Relaxed point defects in Zn2HfO4 (P4122)

Each is one defect in a periodic cell, named by the atoms that it adds and removes. Nearby atoms may have rearranged, and its site needn't be the most stable one. Unless it was free, the lattice is the bulk crystal's, which may come from another functional.

O in place of one Hf atom (Hf15O65Zn32, charge -5, atomic moments summing to 0.9 μB), loosely relaxed in r2SCAN:
112
Lattice="6.1715 6.1715 -8.6108 6.1715 -6.1715 -8.6108 -6.1715 6.1715 -8.6108" pbc="T T T"
Zn 4.726 6.163 -23.664
O 4.552 3.206 -21.644
O 4.564 6.074 -21.6
Zn 6.157 4.797 -21.536
O 7.766 3.177 -21.387
Zn 4.565 7.708 -20.493
O 2.974 4.683 -19.537
O 6.239 4.654 -19.494
O 9.132 1.603 -19.289
Hf 7.507 3.092 -19.277
O 2.953 7.74 -19.286
Hf 1.696 3.055 -18.979
Zn 4.558 4.578 -18.304
O 7.745 0.067 -17.294
Zn 5.96 1.187 -17.312
O 7.942 3.022 -17.314
O 5.391 3.099 -17.316
O 1.559 6.234 -17.26
O 1.592 9.068 -17.319
O 10.775 0.065 -17.152
Hf 9.263 1.436 -17.227
O 0.831 3.096 -17.152
O 3.11 3.466 -17.231
O 4.611 6.237 -17.183
Hf 3.083 7.556 -17.22
Zn 0.217 1.207 -17.13
Zn 7.63 4.546 -16.109
Zn 1.615 4.572 -16.143
Hf 4.488 3.062 -15.492
O 6.005 1.63 -15.154
O 9.379 1.597 -15.157
O 3.216 7.745 -15.156
Zn 4.576 0.1 -15.107
Hf -1.359 3.082 -15.141
Zn -1.413 6.162 -15.061
O -0.05 7.734 -15.1
Hf -1.403 9.245 -15.064
O -0.097 1.517 -15.018
O 3.228 1.609 -14.989
O -0.071 4.635 -14.954
O 6.01 4.579 -15.008
Zn 4.792 6.181 -15.009
O -0.057 10.74 -15
O 3.197 4.677 -14.915
Zn 7.614 1.586 -14.093
Zn 1.603 1.55 -14.009
Zn 1.605 7.717 -13.944
O 4.569 3.216 -13.058
O 4.55 -3.011 -13.004
Hf 9.162 -1.461 -12.955
O 4.594 -0.135 -12.95
O -1.606 3.173 -13.043
Zn 6.155 4.672 -12.977
O -1.588 6.081 -12.981
Hf 3.082 -1.485 -12.874
Zn 6.187 -1.494 -12.857
O 1.593 -0.087 -12.86
O 7.74 -0.035 -12.945
Hf 3.181 4.7 -12.886
Zn 0.018 4.795 -12.912
O 1.61 6.072 -12.852
O 4.599 6.132 -12.891
O 7.78 -2.955 -12.774
O 1.618 3.206 -12.801
O 7.79 3.161 -12.831
Zn 4.617 1.578 -11.969
Zn -1.597 7.718 -11.831
O -3.175 4.464 -10.897
O 6.185 4.517 -10.888
O -3.225 7.762 -10.854
O 2.967 -1.624 -10.833
O 6.326 -1.596 -10.83
Zn 1.418 0.006 -10.78
Zn 7.547 0.002 -10.82
Hf 1.401 3.083 -10.769
Hf 7.572 3.097 -10.758
O 2.966 4.538 -10.804
O 0.057 4.575 -10.833
Zn 1.46 6.171 -10.791
O 0.1 7.683 -10.818
O 6.34 -4.543 -10.694
O 0.049 1.569 -10.732
O 2.964 1.589 -10.675
O 6.219 1.559 -10.742
Zn -4.59 6.262 -10.717
Zn 4.712 -1.635 -9.72
Zn -1.62 4.608 -9.676
Zn 4.655 4.625 -9.671
O -4.734 5.966 -8.798
O 1.571 0.049 -8.65
O 1.602 2.943 -8.699
O 4.599 0.045 -8.57
Zn -0.004 1.367 -8.602
Hf 3.087 1.399 -8.609
Zn 6.174 1.366 -8.621
O 4.433 -3.164 -8.509
O -1.595 2.897 -8.515
O 4.573 2.939 -8.525
O -1.444 5.96 -8.415
Zn 1.519 4.627 -7.552
Zn -4.553 4.607 -7.547
O -0.05 1.564 -6.482
O 3.205 1.587 -6.546
Hf -1.401 3.105 -6.466
O 3.198 -1.629 -6.383
O 3.208 4.535 -6.421
O -3 4.464 -6.322
O -0.008 4.517 -6.332
Zn 1.552 1.58 -5.255
Hf 3.087 -1.476 -4.34
O 1.572 -0.135 -4.275
Zn -1.446 1.584 -3.136

O in place of one Hf atom (Hf15O65Zn32, charge +1, atomic moments summing to 0.8 μB), loosely relaxed in r2SCAN:
112
Lattice="6.1715 6.1715 -8.6108 6.1715 -6.1715 -8.6108 -6.1715 6.1715 -8.6108" pbc="T T T"
Zn 4.807 6.185 -23.688
O 6.138 4.61 -23.641
O 4.579 3.24 -21.635
O 4.601 6.122 -21.592
Zn 6.173 4.801 -21.523
O 7.799 3.214 -21.441
Zn 4.591 7.734 -20.455
O 2.998 4.562 -19.46
Hf 7.603 3.091 -19.385
O 6.257 4.611 -19.447
O 6.206 1.579 -19.317
O 9.134 1.597 -19.279
O 2.963 7.81 -19.277
Hf 1.506 3.12 -19.222
Zn 4.642 4.608 -18.305
O 7.672 0.109 -17.272
O 1.454 3.027 -17.264
O 7.807 2.966 -17.325
O 1.557 6.235 -17.293
O 1.611 9.124 -17.315
O 10.849 0.105 -17.17
O 3.09 0.627 -17.242
Hf 9.264 1.403 -17.22
Zn 0.034 1.571 -17.215
Zn 6.153 1.574 -17.223
O 4.725 3.022 -17.18
O 4.612 6.233 -17.152
Hf 3.085 7.554 -17.222
Zn 7.714 4.6 -16.158
Zn 1.529 4.61 -16.138
Zn 1.631 10.56 -15.993
O 6.077 1.572 -15.156
O 9.385 1.594 -15.161
Hf 4.644 3.101 -15.216
O 3.21 7.81 -15.169
O -0.03 1.578 -15.123
Hf -1.428 3.087 -15.062
Zn -1.383 6.195 -15.075
Zn 4.843 6.192 -15.056
O -0.047 7.774 -15.126
Hf -1.423 9.272 -15.08
O 9.382 -1.588 -14.984
O 6.06 -1.503 -15.043
O -0.087 4.611 -14.996
O 3.174 4.564 -14.982
O 6.09 4.578 -15.015
O 3.242 -1.583 -14.928
Zn 4.756 0.075 -14.916
O 3.306 1.53 -14.845
Zn 1.557 1.573 -13.958
Zn 7.711 1.575 -14.02
Zn 1.582 7.739 -13.991
O 4.592 -2.958 -12.999
O -1.629 3.214 -13.005
O 4.6 3.258 -13.02
Zn 6.144 4.706 -12.956
O -1.586 6.109 -12.996
O 4.602 6.136 -12.98
Zn 6.199 -1.46 -12.884
Hf 3.101 -1.422 -12.855
Hf 9.248 -1.406 -12.913
O 4.64 -0.079 -12.879
O 7.743 -0.04 -12.855
Zn 0.002 4.802 -12.921
Hf 3.096 4.773 -12.916
O 1.572 6.128 -12.851
O 7.747 -2.923 -12.813
O 1.587 -0.062 -12.835
O 1.598 3.242 -12.813
O 7.753 3.211 -12.835
Zn -1.534 7.749 -11.887
Zn 4.587 1.622 -11.848
O -3.301 7.7 -11.003
O -3.242 4.587 -10.903
O 2.974 -1.621 -10.822
O 6.25 -1.584 -10.818
Zn 1.38 0.023 -10.758
Zn 7.501 0.029 -10.78
Hf 1.425 3.101 -10.759
Hf 7.583 3.093 -10.768
O 0.035 4.61 -10.807
O 2.96 4.589 -10.846
O 6.278 4.664 -10.796
Zn 1.369 6.186 -10.753
O 6.267 -4.594 -10.68
O 0.047 1.604 -10.708
O 2.95 1.624 -10.674
O 6.206 1.612 -10.705
Zn -1.627 4.382 -9.844
Zn 4.627 -1.567 -9.672
Zn 4.617 4.634 -9.683
O 1.574 0.07 -8.666
O 1.608 2.982 -8.693
O -4.227 6.061 -8.687
O 4.597 0.071 -8.556
Zn 0.007 1.401 -8.614
Hf 3.085 1.428 -8.611
Zn 6.163 1.401 -8.609
O 4.544 -3.204 -8.51
O -1.609 2.95 -8.52
O 4.564 2.98 -8.533
O -1.942 6.058 -8.549
Zn 1.555 4.635 -7.539
O -0.034 1.61 -6.519
O 3.223 1.623 -6.549
Hf -1.411 3.092 -6.455
O 3.197 -1.623 -6.398
Zn 1.583 1.622 -5.378
Hf 3.072 -1.425 -4.364
O 1.531 -0.077 -4.339
Zn -1.538 1.577 -3.207
Zn 1.395 0.073 -2.31

Zn in place of one O atom (Hf16O63Zn33, charge +2), loosely relaxed in r2SCAN:
112
Lattice="6.1715 6.1715 -8.6108 6.1715 -6.1715 -8.6108 -6.1715 6.1715 -8.6108" pbc="T T T"
Zn 4.775 6.139 -23.681
O 4.573 3.22 -21.611
O 4.602 6.116 -21.589
O 7.78 3.201 -21.457
Hf 3.089 4.765 -21.525
Zn 6.169 4.798 -21.529
Zn 4.572 7.731 -20.456
O 2.96 4.572 -19.461
Hf 7.555 3.029 -19.43
O 6.242 4.589 -19.417
O 2.951 1.606 -19.291
O 6.189 1.554 -19.316
O 9.121 1.58 -19.295
O 2.94 7.787 -19.293
Zn 4.601 4.615 -18.298
O 7.761 2.861 -17.364
Hf 3.106 1.411 -17.257
O 1.612 2.942 -17.308
O 1.572 6.222 -17.269
Hf 3.042 7.619 -17.252
O 1.595 9.137 -17.326
O 10.805 0.034 -17.179
Zn 0.053 1.31 -17.219
Hf 9.28 1.343 -17.249
Zn 6.188 1.403 -17.186
O 4.62 0.065 -17.135
O 4.564 2.988 -17.103
O 4.572 6.239 -17.124
Zn 1.546 4.579 -16.161
Zn 6.575 5.516 -15.485
O -0.032 1.539 -15.164
O 3.217 1.637 -15.154
O 9.397 1.587 -15.174
O 3.155 7.804 -15.153
Zn 4.833 -0.027 -15.07
O 6.111 1.628 -15.101
O -0.064 7.723 -15.138
Hf -1.402 9.254 -15.051
Hf -1.373 3.03 -15.042
Hf 4.669 3.034 -15.044
O -0.035 4.559 -14.992
Zn -1.344 6.149 -15.048
Zn 4.33 6.217 -14.96
O -0.045 10.755 -15.02
O 3.173 4.549 -14.931
Zn 1.564 1.551 -13.99
Zn 7.761 1.587 -13.995
Zn 1.524 7.721 -13.966
O 4.57 -2.967 -12.995
O 4.589 -0.051 -12.981
O -1.611 3.196 -13
O 4.595 3.236 -13.001
O -1.58 6.109 -12.957
Hf 3.09 -1.429 -12.916
Zn 6.18 -1.362 -12.917
O 1.582 -0.073 -12.884
O 7.754 -0.047 -12.867
Hf -3.081 4.746 -12.897
Zn -0.019 4.78 -12.904
Zn 6.118 4.823 -12.937
O 4.518 6.121 -12.907
O 7.775 -2.941 -12.815
O 1.609 3.166 -12.798
O 7.77 3.228 -12.834
Hf 3.048 4.72 -12.819
O 1.559 6.089 -12.828
Zn -1.596 7.746 -11.857
Zn 4.574 1.554 -11.813
O -3.231 4.567 -10.85
Hf 7.59 -3.074 -10.753
O 2.927 -1.611 -10.828
O 6.244 -1.558 -10.833
Zn 1.379 -0.012 -10.802
Zn 7.568 0.019 -10.775
Hf 7.548 3.094 -10.779
O 2.938 4.491 -10.797
O 0.026 4.554 -10.806
O 6.205 4.607 -10.844
O 6.228 -4.589 -10.679
O 0.031 1.525 -10.701
O 6.202 1.574 -10.691
Hf 1.376 3.05 -10.748
Zn 1.308 6.145 -10.732
O 2.906 1.533 -10.64
Zn 4.642 -1.563 -9.749
Zn -1.606 4.61 -9.669
Zn 4.61 4.561 -9.676
Zn -0.099 1.477 -8.664
O 1.548 2.901 -8.678
O -4.546 6.205 -8.669
O 1.571 6.199 -8.663
Zn 6.148 1.34 -8.616
Hf 3.07 1.433 -8.568
O 4.431 -3.13 -8.494
O 1.547 -0.018 -8.469
O 4.537 0.019 -8.546
O 4.537 2.925 -8.514
O -1.615 2.957 -8.503
Zn 2.381 -1.765 -8.003
Zn -4.579 4.586 -7.524
Zn 1.585 4.576 -7.53
O -0.071 1.47 -6.501
O 3.211 1.619 -6.524
Hf -1.399 3.069 -6.433
O -2.929 4.537 -6.36
O -0.04 4.562 -6.395
O 3.22 4.555 -6.371
O 3.303 -1.589 -6.345
Zn 1.607 1.625 -5.339
O 1.56 -0.062 -4.281
Zn -1.574 1.589 -3.193
Zn 1.373 -0.004 -2.169

Zn in place of one O atom (Hf16O63Zn33, charge +4), loosely relaxed in r2SCAN:
112
Lattice="6.1715 6.1715 -8.6108 6.1715 -6.1715 -8.6108 -6.1715 6.1715 -8.6108" pbc="T T T"
Zn 4.756 6.15 -23.679
O 4.532 3.214 -21.593
O 4.632 6.146 -21.589
O 7.78 3.22 -21.475
Hf 3.119 4.822 -21.472
Zn 6.18 4.791 -21.534
Zn 4.573 7.749 -20.46
Hf 7.523 3.001 -19.461
O 2.983 4.571 -19.415
O 6.235 4.581 -19.418
O 6.163 1.536 -19.333
O 2.915 1.57 -19.299
O 9.12 1.576 -19.312
O 2.961 7.827 -19.278
Zn 4.63 4.595 -18.249
O 7.7 2.838 -17.388
Hf 9.231 1.338 -17.258
Hf 3.112 1.386 -17.277
O 1.614 2.936 -17.266
O 1.597 6.219 -17.264
O 1.622 9.122 -17.286
O 1.623 0.032 -17.18
O 10.792 0.073 -17.161
Zn 0.051 1.306 -17.182
Zn 6.175 1.421 -17.174
Zn 0.024 7.525 -17.173
Hf 3.089 7.597 -17.231
O 4.625 0.054 -17.136
O 4.625 6.218 -17.078
O 4.549 2.967 -17.039
Zn 1.57 4.596 -16.131
Zn 1.594 10.729 -16.073
O -0.091 1.583 -15.16
O 9.365 1.61 -15.189
Zn 4.873 -0.079 -15.095
O 3.131 1.557 -15.134
O 6.092 1.64 -15.078
Hf -1.432 3.06 -15.075
Zn -1.353 6.162 -15.068
O -0.088 7.739 -15.12
O 3.193 7.797 -15.149
Hf 4.517 2.888 -14.99
O -0.057 4.573 -14.993
O 3.292 4.592 -14.951
Zn 4.509 6.268 -14.999
Hf -1.436 9.266 -15.021
O -0.071 10.748 -15.002
O 9.373 -1.602 -14.943
Zn 1.471 1.537 -13.963
Zn 7.75 1.61 -13.99
Zn 1.54 7.754 -13.998
O 4.585 -2.972 -12.984
O 4.609 -0.042 -12.989
O -1.696 3.211 -13.034
O 4.637 3.279 -12.984
O -1.642 6.121 -12.991
O 4.608 6.109 -12.969
Hf 3.112 -1.428 -12.897
Zn 6.211 -1.312 -12.917
O 1.588 -0.083 -12.887
Hf -3.094 4.717 -12.888
Zn -0.029 4.846 -12.939
O 1.559 6.127 -12.855
O 7.777 0.007 -12.824
O 1.648 3.201 -12.85
O 7.69 3.266 -12.804
Hf 3.042 4.782 -12.846
O 7.753 -2.836 -12.746
Zn 6.071 4.776 -12.679
Zn -1.61 7.74 -11.861
Zn 4.603 1.557 -11.826
O -0.007 4.557 -10.871
O -3.286 4.66 -10.86
O 2.913 -1.603 -10.799
O 6.256 -1.534 -10.825
Zn 1.352 -0.013 -10.834
Zn 7.572 0.032 -10.755
Hf 1.37 3.071 -10.797
O 2.941 4.528 -10.828
O 6.262 -4.616 -10.675
Hf 7.589 -3.042 -10.693
O 0.04 1.534 -10.724
O 2.915 1.558 -10.694
O 6.196 1.588 -10.657
Hf 7.558 3.068 -10.723
O 6.227 4.626 -10.709
Zn 1.286 6.141 -10.736
Zn 4.672 -1.49 -9.79
Zn -1.595 4.596 -9.668
Zn 4.562 4.606 -9.641
Zn -0.062 1.439 -8.675
Hf 3.135 1.511 -8.667
O 1.559 2.913 -8.728
O 1.548 6.184 -8.678
O 4.34 -3.047 -8.515
O 1.631 -0.014 -8.506
O 4.561 0.057 -8.547
O -1.585 2.95 -8.502
O 4.539 2.975 -8.494
Zn 2.541 -1.791 -8.302
Zn 1.6 4.568 -7.541
Zn 1.461 -0.13 -6.597
O 3.113 1.605 -6.552
O -0.035 1.449 -6.498
O 3.166 -1.546 -6.409
Hf -1.399 3.078 -6.425
O -0.002 4.539 -6.382
O -2.898 4.536 -6.347
Zn 1.588 1.858 -5.247
O 1.446 -0.149 -4.651
Zn -1.558 1.586 -3.187
Zn 1.383 -0.034 -1.984

Zn in place of one O atom (Hf16O63Zn33, charge -2), loosely relaxed in r2SCAN:
112
Lattice="6.1715 6.1715 -8.6108 6.1715 -6.1715 -8.6108 -6.1715 6.1715 -8.6108" pbc="T T T"
Zn 4.829 6.162 -23.703
O 4.572 3.193 -21.646
Hf 3.113 4.766 -21.557
Zn 6.205 4.769 -21.574
O 4.625 6.106 -21.635
O 7.817 3.164 -21.481
Zn 4.554 7.756 -20.516
O 6.248 4.536 -19.508
O 2.969 4.555 -19.511
Hf 7.617 3.039 -19.424
O 2.982 1.648 -19.283
O 6.214 1.566 -19.313
O 9.124 1.568 -19.281
O 2.957 7.796 -19.316
Zn 4.611 4.526 -18.397
O 4.578 6.231 -17.507
O 7.818 2.884 -17.378
O 1.632 0.088 -17.299
O 1.623 3.004 -17.345
O 1.614 6.286 -17.332
Zn 0.04 7.59 -17.264
Hf 3.213 7.607 -17.295
O 1.612 9.126 -17.327
O 10.788 0.018 -17.176
O 4.591 0.137 -17.173
O 7.753 0.068 -17.233
Zn 6.186 1.418 -17.179
Hf 9.289 1.392 -17.235
Hf 3.106 1.504 -17.186
O 4.595 3.034 -17.078
Zn 7.881 4.394 -16.175
Zn 1.594 4.666 -16.232
O 0.032 1.521 -15.163
O 9.435 1.619 -15.184
O 3.294 7.746 -15.168
O 6.087 1.642 -15.09
O 3.253 1.695 -15.135
Hf -1.283 3.067 -15.107
O 0.025 4.586 -15.074
Zn -1.303 6.154 -15.108
O -0.013 7.741 -15.14
Hf -1.381 9.236 -15.101
O 3.218 -1.549 -14.985
O 6.101 -1.435 -15.024
Zn 4.742 0.099 -15.032
Hf 4.827 3.264 -14.993
O -0.021 10.753 -15.037
O 3.098 4.569 -14.933
Zn 4.477 6.199 -14.671
Zn 6.615 5.136 -14.445
Zn 7.756 1.581 -14.04
Zn 1.6 7.702 -14.016
Zn 1.622 1.577 -13.942
O 4.605 -2.966 -13.066
O -1.588 3.223 -13.065
O 4.217 3.07 -12.962
O -1.637 6.085 -12.991
Hf 3.115 -1.452 -12.927
Zn 6.187 -1.368 -12.943
O 1.604 -0.088 -12.856
O 4.6 -0.079 -12.937
O 7.776 -0.058 -12.89
Hf 2.8 4.665 -12.888
O 1.383 6.104 -12.861
O 7.789 -2.903 -12.839
O 8.011 3.03 -12.75
O 1.386 3.184 -12.761
Zn -0.151 4.749 -12.82
O 4.2 6.113 -12.652
Zn 5.603 4.517 -12.541
Zn -1.573 7.697 -11.869
Zn 4.522 1.509 -11.789
O 3.017 -1.715 -10.885
O -3.291 4.674 -10.943
O 6.267 -4.613 -10.754
Hf 7.606 -3.071 -10.785
O 6.248 -1.565 -10.834
Zn 1.239 0.04 -10.785
Zn 7.554 0.036 -10.797
O -0.018 1.557 -10.838
O 6.223 1.61 -10.782
Hf 7.626 3.089 -10.768
O 2.828 4.538 -10.814
O 2.894 1.631 -10.684
O -0.027 4.616 -10.735
O 6.186 4.575 -10.72
Zn 1.355 6.142 -10.72
Hf 1.248 3.028 -10.636
Zn 4.613 -1.567 -9.69
Zn 4.468 4.558 -9.672
Zn -1.697 4.705 -9.709
O 1.696 -0.034 -8.819
Zn 6.199 -4.852 -8.665
O 1.738 3.013 -8.678
O 4.63 -3.262 -8.568
O 4.651 0.09 -8.625
Hf 3.073 1.412 -8.647
O 4.618 2.936 -8.545
O -1.747 3.105 -8.542
Zn 0.02 0.262 -7.808
Zn -4.557 4.604 -7.576
Zn 1.566 4.587 -7.522
O 3.291 1.59 -6.59
O 0.18 1.924 -6.612
Hf -1.332 3.154 -6.566
O 3.457 -1.596 -6.487
O 3.242 4.545 -6.392
Zn 1.691 1.72 -5.43
Hf 2.982 -1.467 -4.481
O 1.633 0.043 -4.421
Zn -1.585 1.642 -3.208
Zn 1.424 0.007 -2.253

Zn in place of one O atom (Hf16O63Zn33, charge +3, atomic moments summing to 0.6 μB), loosely relaxed in r2SCAN:
112
Lattice="6.1715 6.1715 -8.6108 6.1715 -6.1715 -8.6108 -6.1715 6.1715 -8.6108" pbc="T T T"
Zn 4.772 6.152 -23.68
O 6.128 4.6 -23.617
O 4.571 3.228 -21.604
O 4.623 6.139 -21.581
O 7.79 3.218 -21.459
Hf 3.116 4.796 -21.497
Zn 6.179 4.802 -21.527
Zn 4.587 7.749 -20.452
Hf 7.555 3.031 -19.436
O 2.978 4.565 -19.437
O 6.258 4.607 -19.41
O 2.934 1.576 -19.299
O 6.182 1.565 -19.318
O 9.134 1.594 -19.306
O 2.961 7.827 -19.283
Zn 4.628 4.619 -18.278
O 7.75 2.863 -17.367
Hf 3.118 1.421 -17.265
Hf 9.274 1.352 -17.258
O 1.612 2.946 -17.301
O 1.581 6.234 -17.276
O 1.616 9.153 -17.313
O 1.637 0.05 -17.207
O 10.808 0.053 -17.179
Zn 0.053 1.321 -17.208
Zn 6.198 1.421 -17.177
Hf 3.058 7.629 -17.235
O 4.628 0.076 -17.134
O 4.568 2.992 -17.075
O 4.585 6.243 -17.107
Zn 1.548 4.595 -16.156
O -0.042 1.558 -15.164
O 9.397 1.593 -15.181
Zn 4.853 -0.033 -15.075
O 3.2 1.63 -15.141
O 6.114 1.644 -15.088
Hf -1.384 3.048 -15.056
Zn -1.351 6.165 -15.054
O -0.058 7.735 -15.136
O 3.181 7.805 -15.149
O 9.397 -1.602 -14.96
Hf 4.617 2.991 -15.02
O -0.037 4.575 -14.983
Zn 4.412 6.218 -15.016
Hf -1.393 9.268 -15.044
O 3.208 4.571 -14.946
Zn 1.535 1.556 -13.979
Zn 7.77 1.592 -13.993
Zn 1.538 7.746 -13.978
O 4.585 -2.959 -12.988
O 4.604 -0.034 -12.979
O -1.651 3.21 -13.01
O 4.608 3.263 -12.985
O -1.623 6.123 -12.968
O 4.552 6.114 -12.957
Hf 3.111 -1.421 -12.902
Zn 6.201 -1.328 -12.919
O 1.595 -0.069 -12.891
Zn -0.044 4.809 -12.905
O 7.778 -2.894 -12.795
O 7.775 -0.019 -12.838
O 1.623 3.184 -12.809
O 7.726 3.245 -12.824
Hf 3.023 4.754 -12.843
Zn 6.058 4.772 -12.754
O 1.544 6.115 -12.831
Zn -1.596 7.754 -11.859
Zn 4.576 1.561 -11.805
O -3.278 4.656 -10.881
O 2.925 -1.59 -10.81
O 6.254 -1.554 -10.833
Zn 1.388 0.009 -10.834
Zn 7.575 0.024 -10.762
Hf 1.382 3.073 -10.752
Hf 7.564 3.076 -10.759
O 2.943 4.516 -10.818
O 0.01 4.565 -10.826
O 6.221 4.62 -10.768
O 6.269 -4.629 -10.705
Hf 7.593 -3.065 -10.742
O 0.045 1.537 -10.7
O 6.204 1.589 -10.682
Zn 1.295 6.159 -10.727
O 2.903 1.539 -10.638
Zn 4.66 -1.535 -9.762
Zn -1.612 4.622 -9.672
Zn 4.581 4.576 -9.653
Zn -0.083 1.453 -8.67
O 1.561 2.921 -8.686
O 1.572 6.203 -8.672
Zn 6.161 1.355 -8.601
Hf 3.092 1.464 -8.573
O 4.42 -3.105 -8.507
O 4.55 0.037 -8.548
O 4.548 2.947 -8.507
O -1.604 2.97 -8.504
O 1.579 0.007 -8.377
Zn 2.437 -1.752 -8.108
Zn -4.57 4.584 -7.484
Zn 1.602 4.592 -7.526
Zn 0.755 -0.405 -6.582
O -0.052 1.501 -6.496
O 3.222 1.642 -6.522
O 3.28 -1.594 -6.384
Hf -1.399 3.091 -6.43
O -0.02 4.57 -6.388
O -2.912 4.548 -6.349
Zn 1.661 1.762 -5.332
O 1.47 -0.147 -4.659
Hf 3.074 -1.436 -4.327
Zn -1.559 1.582 -3.205
Zn 1.395 -0.041 -2.024

Zn in place of one O atom (Hf16O63Zn33, charge -1, atomic moments summing to 0.7 μB), loosely relaxed in r2SCAN:
112
Lattice="6.1715 6.1715 -8.6108 6.1715 -6.1715 -8.6108 -6.1715 6.1715 -8.6108" pbc="T T T"
Zn 4.832 6.161 -23.704
O 4.574 3.198 -21.643
Zn 6.202 4.763 -21.573
O 4.624 6.102 -21.634
O 7.805 3.178 -21.481
Zn 4.569 7.744 -20.521
O 2.968 4.549 -19.515
O 6.242 4.546 -19.496
Hf 7.618 3.054 -19.422
O 2.976 1.627 -19.28
O 6.216 1.58 -19.298
O 9.119 1.576 -19.273
O 2.957 7.798 -19.334
Zn 4.602 4.519 -18.392
O 7.817 2.897 -17.372
O 4.574 6.19 -17.404
O 1.621 0.077 -17.287
O 1.621 2.997 -17.346
O 1.617 6.276 -17.34
Zn 0.054 7.586 -17.254
Hf 3.209 7.603 -17.304
O 1.618 9.12 -17.343
O 10.788 0.033 -17.175
O 7.744 0.077 -17.226
Zn 6.182 1.435 -17.18
Hf 9.279 1.394 -17.227
Hf 3.092 1.479 -17.192
O 4.597 0.129 -17.137
O 4.576 3.018 -17.076
Zn 1.578 4.662 -16.224
O 0.011 1.539 -15.157
O 9.425 1.624 -15.175
O 3.269 7.741 -15.18
O 3.236 1.698 -15.13
O 6.09 1.664 -15.081
Hf -1.315 3.072 -15.105
O 0.001 4.592 -15.065
Zn -1.326 6.16 -15.113
O -0.024 7.743 -15.148
Hf -1.382 9.243 -15.094
O 3.227 -1.585 -14.994
O 6.124 -1.497 -15.027
Zn 4.78 0.072 -15.042
Hf 4.756 3.214 -14.999
O -0.02 10.752 -15.039
O 3.115 4.593 -14.933
Zn 4.47 6.23 -14.664
Zn 6.649 5.106 -14.483
Zn 7.764 1.584 -14.025
Zn 1.583 7.718 -14.018
Zn 1.598 1.582 -13.945
O 4.598 -2.964 -13.063
Hf 9.281 -1.406 -12.952
O 4.606 -0.078 -12.97
O 4.234 3.092 -12.954
O -1.579 3.22 -13.049
O -1.601 6.117 -12.978
Hf 3.112 -1.451 -12.937
Zn 6.187 -1.383 -12.94
O 1.604 -0.081 -12.865
O 7.771 -0.058 -12.891
Hf 2.802 4.681 -12.866
O 1.4 6.123 -12.859
O 7.796 -2.929 -12.849
O 7.936 3.125 -12.8
O 1.395 3.194 -12.76
Zn -0.115 4.761 -12.849
O 4.216 6.139 -12.666
Zn 5.594 4.578 -12.556
Zn 4.529 1.505 -11.807
Zn -1.559 7.727 -11.849
O 3.026 -1.715 -10.899
O -3.27 4.659 -10.903
O 6.269 -4.62 -10.753
Hf 7.607 -3.076 -10.79
O 6.245 -1.576 -10.842
Zn 7.55 0.019 -10.798
Zn 1.25 0.051 -10.829
O -0.02 1.559 -10.819
O 6.224 1.601 -10.787
Hf 7.612 3.08 -10.784
O 2.831 4.557 -10.807
O 2.906 1.674 -10.705
O -0.022 4.626 -10.745
O 6.19 4.581 -10.737
Zn 1.348 6.157 -10.714
Hf 1.244 3.037 -10.626
Zn 4.614 -1.563 -9.697
Zn 4.478 4.577 -9.671
Zn -1.664 4.695 -9.674
O 1.756 -0.022 -8.892
Zn 6.198 -4.836 -8.657
Hf 3.108 1.448 -8.676
O 1.701 2.992 -8.659
O 4.611 -3.245 -8.559
O 4.658 0.09 -8.622
O 4.624 2.952 -8.546
O -1.721 3.077 -8.54
Zn 0.094 0.24 -7.895
Zn 1.776 -1.695 -7.664
Zn -4.56 4.589 -7.575
Zn 1.59 4.597 -7.532
O 3.275 1.596 -6.601
Hf -1.347 3.13 -6.556
O 0.047 1.715 -6.511
O 3.402 -1.594 -6.436
O 3.246 4.549 -6.392
Zn 1.684 1.684 -5.431
Hf 3.072 -1.448 -4.389
O 1.627 -0.032 -4.445
Zn -1.591 1.661 -3.188
Zn 1.413 -0.005 -2.237
